Relaxed structures: Bi(0001) on CaWO4(112) (scheelite structure)

The metal film is strained to fit the substrate, and the learned potential PET-MAD placed it. DFT then relaxed the substrate's upper half and the film's two nearest planes, with the rest of the film rigid.

The interface (36 Bi, 12 Ca, 48 O and 12 W atoms), relaxed in r2SCAN+rVV10:
108
Lattice="-7.3773 0 0 0 -13.4627 0 0 0 32.9684" pbc="T T F"
O -1.74 -7.587 5.5
O -1.74 -0.855 5.5
O -1.425 -11.318 6.403
O -1.425 -4.587 6.403
O -7.004 -9.097 6.609
O -7.004 -2.366 6.609
O -5.85 -11.704 6.784
O -5.85 -4.973 6.784
W -7.329 -10.735 7.193
W -1.892 -7.398 7.193
W -7.329 -4.004 7.193
W -1.892 -0.667 7.193
Ca -3.603 -10.877 7.294
Ca -5.668 -7.293 7.32
Ca -3.603 -4.145 7.294
Ca -5.668 -0.562 7.32
O -3.421 -13.168 7.413
O -3.421 -6.436 7.413
O -2.31 -9.011 7.883
O -2.31 -2.28 7.883
O -0.388 -13.437 7.971
O -0.388 -6.705 7.971
O -5.164 -9.42 8.538
O -5.164 -2.688 8.538
O -0.259 -10.734 8.974
O -0.259 -4.003 8.974
O -5.17 -13.426 9.501
O -5.17 -6.694 9.501
O -3.374 -11.176 9.597
O -3.374 -4.445 9.597
O -2.223 -7.053 10.017
O -2.223 -0.321 10.017
W -3.689 -12.795 10.288
Ca 0 -12.795 10.288
W -5.533 -9.43 10.288
Ca -1.844 -9.43 10.288
W -3.689 -6.064 10.288
Ca 0 -6.064 10.288
W -5.533 -2.698 10.288
Ca -1.844 -2.698 10.288
O -6.992 -8.434 10.575
O -6.984 -1.7 10.581
O -5.841 -11.049 10.986
O -5.845 -4.307 11.004
O -4.049 -8.796 11.069
O -4.066 -2.064 11.097
O -1.559 -11.472 11.597
O -1.576 -4.76 11.592
O -4.052 -12.797 12.038
O -4.041 -6.071 12.041
O -1.453 -8.783 12.612
O -1.47 -2.058 12.596
O -6.897 -6.475 12.658
O -6.93 -13.222 12.756
O -5.798 -9.075 13.105
O -5.842 -2.317 13.249
Ca -5.6 -11.361 13.33
Ca -3.558 -8.192 13.291
W -7.303 -8.091 13.332
Ca -5.607 -4.625 13.347
Ca -3.589 -1.468 13.306
W -1.879 -11.486 13.375
W -1.894 -4.764 13.37
W -0.002 -1.37 13.428
O -3.355 -10.52 13.787
O -3.372 -3.796 13.77
O -2.2 -13.137 13.931
O -2.182 -6.406 13.968
O -0.421 -10.897 14.197
O -0.429 -4.163 14.169
O -0.009 -7.896 15.043
O -0.249 -1.221 15.135
Bi -5.438 -5.847 16.983
Bi -5.44 -10.318 17.097
Bi -1.92 -8.091 17.142
Bi -1.854 -3.512 17.134
Bi -5.351 -1.285 17.077
Bi -1.843 -12.558 17.192
Bi -6.633 -3.576 18.626
Bi -6.652 -12.558 18.746
Bi -6.705 -8.047 18.667
Bi -3.035 -5.786 18.804
Bi -3.024 -10.321 18.9
Bi -2.969 -1.324 18.921
Bi -4.123 -12.546 21.497
Bi -0.435 -10.303 21.497
Bi -4.123 -8.059 21.497
Bi -0.435 -5.815 21.497
Bi -4.123 -3.571 21.497
Bi -0.435 -1.328 21.497
Bi -1.664 -12.546 23.11
Bi -5.353 -10.303 23.11
Bi -1.664 -8.059 23.11
Bi -5.353 -5.815 23.11
Bi -1.664 -3.571 23.11
Bi -5.353 -1.328 23.11
Bi -6.582 -12.546 25.508
Bi -2.894 -10.303 25.508
Bi -6.582 -8.059 25.508
Bi -2.894 -5.815 25.508
Bi -6.582 -3.571 25.508
Bi -2.894 -1.328 25.508
Bi -4.123 -12.546 27.121
Bi -0.435 -10.303 27.121
Bi -4.123 -8.059 27.121
Bi -0.435 -5.815 27.121
Bi -4.123 -3.571 27.121
Bi -0.435 -1.328 27.121

The strained film alone (36 Bi atoms), relaxed in r2SCAN+rVV10:
36
Lattice="-7.3773 0 0 0 -13.4627 0 0 0 32.9684" pbc="T T F"
Bi -5.481 -5.826 17.108
Bi -5.441 -1.31 17.149
Bi -1.843 -12.553 17.198
Bi -5.478 -10.31 17.156
Bi -1.872 -8.075 17.181
Bi -1.845 -3.54 17.172
Bi -6.686 -12.55 18.815
Bi -6.703 -8.053 18.785
Bi -3.023 -5.799 18.848
Bi -6.677 -3.573 18.77
Bi -3.021 -10.314 18.895
Bi -2.998 -1.325 18.904
Bi -4.123 -12.546 21.497
Bi -0.435 -10.303 21.497
Bi -4.123 -8.059 21.497
Bi -0.435 -5.815 21.497
Bi -4.123 -3.571 21.497
Bi -0.435 -1.328 21.497
Bi -1.664 -12.546 23.11
Bi -5.353 -10.303 23.11
Bi -1.664 -8.059 23.11
Bi -5.353 -5.815 23.11
Bi -1.664 -3.571 23.11
Bi -5.353 -1.328 23.11
Bi -6.582 -12.546 25.508
Bi -2.894 -10.303 25.508
Bi -6.582 -8.059 25.508
Bi -2.894 -5.815 25.508
Bi -6.582 -3.571 25.508
Bi -2.894 -1.328 25.508
Bi -4.123 -12.546 27.121
Bi -0.435 -10.303 27.121
Bi -4.123 -8.059 27.121
Bi -0.435 -5.815 27.121
Bi -4.123 -3.571 27.121
Bi -0.435 -1.328 27.121

The substrate's slab alone (12 Ca, 48 O and 12 W atoms), relaxed in r2SCAN+rVV10:
72
Lattice="-7.3773 0 0 0 -13.4627 0 0 0 32.9684" pbc="T T F"
O -1.74 -7.587 5.5
O -1.74 -0.855 5.5
O -1.425 -11.318 6.403
O -1.425 -4.587 6.403
O -7.004 -9.097 6.609
O -7.004 -2.366 6.609
O -5.85 -11.704 6.784
O -5.85 -4.973 6.784
W -7.329 -10.735 7.193
W -1.892 -7.398 7.193
W -7.329 -4.004 7.193
W -1.892 -0.667 7.193
Ca -3.603 -10.877 7.294
Ca -5.668 -7.293 7.32
Ca -3.603 -4.145 7.294
Ca -5.668 -0.562 7.32
O -3.421 -13.168 7.413
O -3.421 -6.436 7.413
O -2.31 -9.011 7.883
O -2.31 -2.28 7.883
O -0.388 -13.437 7.971
O -0.388 -6.705 7.971
O -5.164 -9.42 8.538
O -5.164 -2.688 8.538
O -0.259 -10.734 8.974
O -0.259 -4.003 8.974
O -5.17 -13.426 9.501
O -5.17 -6.694 9.501
O -3.374 -11.176 9.597
O -3.374 -4.445 9.597
O -2.223 -7.053 10.017
O -2.223 -0.321 10.017
W -3.689 -12.795 10.288
Ca 0 -12.795 10.288
W -5.533 -9.43 10.288
Ca -1.844 -9.43 10.288
W -3.689 -6.064 10.288
Ca 0 -6.064 10.288
W -5.533 -2.698 10.288
Ca -1.844 -2.698 10.288
O -6.985 -8.433 10.574
O -6.985 -1.702 10.574
O -5.848 -11.045 10.99
O -5.848 -4.313 10.99
O -4.051 -8.801 11.074
O -4.051 -2.069 11.074
O -1.585 -11.49 11.601
O -1.585 -4.759 11.601
O -4.058 -12.806 12.037
O -4.058 -6.075 12.037
O -1.454 -8.787 12.603
O -1.454 -2.055 12.603
O -6.912 -13.21 12.698
O -6.912 -6.479 12.698
O -5.797 -9.053 13.176
O -5.797 -2.322 13.176
Ca -5.618 -11.345 13.288
Ca -3.552 -8.2 13.256
Ca -5.618 -4.614 13.288
Ca -3.552 -1.468 13.256
W -1.892 -11.489 13.383
W -7.329 -8.094 13.386
W -1.892 -4.757 13.383
W -7.329 -1.362 13.386
O -3.37 -10.519 13.791
O -3.37 -3.788 13.791
O -2.22 -13.125 13.967
O -2.22 -6.394 13.967
O -0.419 -10.905 14.174
O -0.419 -4.174 14.174
O -0.114 -7.905 15.078
O -0.114 -1.174 15.078

The strained film alone (36 Bi atoms), relaxed in r2SCAN+rVV10:
36
Lattice="-7.3773 0 0 0 -13.4627 0 0 0 32.9684" pbc="T T F"
Bi -2.42 -12.6 16.428
Bi -6.109 -10.356 16.428
Bi -2.42 -8.112 16.428
Bi -6.109 -5.869 16.428
Bi -2.42 -3.625 16.428
Bi -6.109 -1.381 16.428
Bi -7.298 -12.599 18.105
Bi -3.609 -10.355 18.105
Bi -7.298 -8.112 18.105
Bi -3.609 -5.868 18.105
Bi -7.298 -3.624 18.105
Bi -3.609 -1.38 18.105
Bi -4.699 -12.607 20.772
Bi -1.01 -10.363 20.772
Bi -4.699 -8.12 20.772
Bi -1.01 -5.876 20.772
Bi -4.699 -3.632 20.772
Bi -1.01 -1.388 20.772
Bi -2.24 -12.607 22.385
Bi -5.929 -10.363 22.385
Bi -2.24 -8.12 22.385
Bi -5.929 -5.876 22.385
Bi -2.24 -3.632 22.385
Bi -5.929 -1.388 22.385
Bi -7.158 -12.607 24.784
Bi -3.469 -10.363 24.784
Bi -7.158 -8.12 24.784
Bi -3.469 -5.876 24.784
Bi -7.158 -3.632 24.784
Bi -3.469 -1.388 24.784
Bi -4.699 -12.607 26.396
Bi -1.01 -10.363 26.396
Bi -4.699 -8.12 26.396
Bi -1.01 -5.876 26.396
Bi -4.699 -3.632 26.396
Bi -1.01 -1.388 26.396
